Relaxed structures: PtNO2F6

Hydrostatic pressure was applied to PtNO2F6. The atoms and the lattice relaxed at each pressure.

PtNO2F6 (Cmmm), at 1 GPa, spin-polarized, relaxed in r2SCAN+D3(BJ) (doubtful: two programs disagree under rVV10):
{"group": "Cmmm", "cell": {"a": 6.488, "b": 6.839, "c": 5.505}, "sites": [["F", "4g", 0.2098, 0.5, 0], ["F", "8n", 0, 0.1933, 0.2479], ["N", "2c", 0, 0.5, 0.5], ["O", "4h", 0.1718, 0.5, 0.5], ["Pt", "2a", 0, 0, 0]]}

PtNO2F6 (Cmmm), at 1 GPa, spin-polarized, relaxed in rVV10 (doubtful: two programs disagree under rVV10):
{"group": "Cmmm", "cell": {"a": 6.506, "b": 6.95, "c": 5.521}, "sites": [["F", "4g", 0.2041, 0.5, 0], ["F", "8n", 0, 0.1929, 0.252], ["N", "2c", 0, 0.5, 0.5], ["O", "4h", 0.1738, 0.5, 0.5], ["Pt", "2a", 0, 0, 0]]}

PtNO2F6 (Cmmm), at 1 GPa, spin-polarized, relaxed in HSE06+D3(BJ):
{"group": "Cmmm", "cell": {"a": 6.771, "b": 6.846, "c": 5.565}, "sites": [["F", "4g", 0.2259, 0.5, 0], ["F", "8n", 0, 0.1926, 0.2432], ["N", "2c", 0, 0.5, 0.5], ["O", "4h", 0.1631, 0.5, 0.5], ["Pt", "2a", 0, 0, 0]]}

PtNO2F6 (Cmmm), at 2 GPa, spin-polarized, relaxed in r2SCAN+D3(BJ) (doubtful: two programs disagree under rVV10):
{"group": "Cmmm", "cell": {"a": 6.381, "b": 6.794, "c": 5.468}, "sites": [["F", "4g", 0.2052, 0.5, 0], ["F", "8n", 0, 0.1941, 0.2496], ["N", "2c", 0, 0.5, 0.5], ["O", "4h", 0.1746, 0.5, 0.5], ["Pt", "2a", 0, 0, 0]]}

PtNO2F6 (Cmmm), at 2 GPa, spin-polarized, relaxed in rVV10 (doubtful: two programs disagree under rVV10):
{"group": "Cmmm", "cell": {"a": 6.412, "b": 6.896, "c": 5.491}, "sites": [["F", "4g", 0.2002, 0.5, 0], ["F", "8n", 0, 0.194, 0.2534], ["N", "2c", 0, 0.5, 0.5], ["O", "4h", 0.1763, 0.5, 0.5], ["Pt", "2a", 0, 0, 0]]}

PtNO2F6 (Cmmm), at 2 GPa, spin-polarized, relaxed in HSE06+D3(BJ):
{"group": "Cmmm", "cell": {"a": 6.566, "b": 6.814, "c": 5.529}, "sites": [["F", "4g", 0.2177, 0.5, 0], ["F", "8n", 0, 0.1928, 0.2453], ["N", "2c", 0, 0.5, 0.5], ["O", "4h", 0.1681, 0.5, 0.5], ["Pt", "2a", 0, 0, 0]]}
